Relaxed structures: Imm2 Cu2GeTe3(101) on P63/mmc MoTe2(0001)

1 cell of Cu2GeTe3(101) on 4 of MoTe2(0001), with [1-1-1] along [11-20]; the film is strained by −2.5% and −2.6% in the plane and +2.0% along its normal. The learned potential PET-MAD placed the film on the substrate, for up to three pairs of terminations. DFT then relaxed up to 6 Å on each side of the interface, with the rest of the substrate held and the rest of the film rigid, and the same atoms of each slab alone.

The interface (8 Cu, 4 Ge, 16 Mo and 44 Te atoms), relaxed in r2SCAN+rVV10:
72
Lattice="7.0916 0 0 -3.5458 6.1415 0 0 0 53.76" pbc="T T F"
Te 1.768 1.024 7.329
Te 5.314 1.024 7.329
Te -0.005 4.094 7.329
Te 3.541 4.094 7.329
Mo -0.007 2.048 9.119
Mo 3.539 2.048 9.119
Mo -1.78 5.119 9.119
Mo 1.766 5.119 9.119
Te 1.767 1.024 10.912
Te 5.313 1.024 10.912
Te -0.006 4.094 10.912
Te 3.54 4.094 10.912
Te 0 2.047 14.39
Te 3.546 2.047 14.39
Te -1.773 5.118 14.39
Te 1.773 5.118 14.39
Mo 1.773 1.024 16.186
Mo 5.319 1.024 16.186
Mo 0 4.094 16.186
Mo 3.546 4.094 16.186
Te 0 2.047 17.981
Te 3.546 2.047 17.981
Te -1.773 5.118 17.981
Te 1.773 5.118 17.981
Te 1.773 1.024 21.51
Te 5.319 1.024 21.51
Te 0 4.094 21.51
Te 3.546 4.094 21.51
Mo 0 2.047 23.305
Mo 3.546 2.047 23.305
Mo -1.773 5.118 23.305
Mo 1.773 5.118 23.305
Te 1.773 1.024 25.101
Te 5.319 1.024 25.101
Te 0 4.094 25.101
Te 3.546 4.094 25.101
Te -0.006 2.061 28.563
Te 3.511 2.067 28.557
Te -1.796 5.122 28.596
Te 1.74 5.112 28.562
Mo 5.294 1.036 30.312
Mo 1.76 1.039 30.377
Mo -0.02 4.092 30.387
Mo 3.506 4.102 30.377
Te -0.035 2.027 32.146
Te 3.551 2.053 32.148
Te 1.739 5.161 32.145
Te -1.808 5.126 32.173
Ge 1.641 3.033 34.684
Cu -1.84 5.127 34.768
Cu 5.181 1.055 35.514
Te 2.926 5.117 35.848
Te 2.758 0.98 35.914
Te -0.709 3.169 35.892
Cu 2.9 1.059 38.428
Cu -0.664 3.148 38.41
Ge 2.876 5.069 38.516
Te 0.558 1.139 39.338
Te 4.133 3.011 39.439
Te 0.445 5.165 39.422
Cu 0.519 5.171 41.937
Cu 4.091 3.122 41.956
Ge 0.477 0.985 42.055
Te 5.154 1.059 42.936
Te 1.733 3.158 42.863
Te -1.791 5.081 42.944
Cu 5.253 1.04 45.48
Cu -1.858 5.153 45.487
Ge 1.673 3.064 45.612
Te 2.918 0.992 46.483
Te -0.745 3.099 46.479
Te 2.891 5.165 46.466

The strained slab of Imm2 Cu2GeTe3(101) alone (8 Cu, 4 Ge and 12 Te atoms), relaxed in r2SCAN+rVV10:
24
Lattice="7.0916 0 0 -3.5458 6.1415 0 0 0 25.6" pbc="T T F"
Ge 1.747 3.203 6.766
Cu 5.275 1.167 7.894
Cu -1.785 5.248 7.894
Te 2.863 1.248 8.188
Te -0.515 3.196 8.174
Te 2.887 5.183 8.216
Cu 2.908 1.142 10.722
Cu -0.641 3.183 10.708
Ge 2.837 5.106 10.891
Te 0.565 1.178 11.655
Te 4.159 3.068 11.764
Te 0.406 5.229 11.751
Cu 4.091 3.166 14.28
Cu 0.519 5.215 14.261
Ge 0.477 1.028 14.379
Te 1.733 3.202 15.187
Te 5.154 1.103 15.26
Te -1.791 5.125 15.268
Cu 5.253 1.084 17.805
Cu -1.858 5.197 17.811
Ge 1.673 3.108 17.936
Te 2.918 1.036 18.807
Te -0.745 3.143 18.803
Te 2.891 5.209 18.79
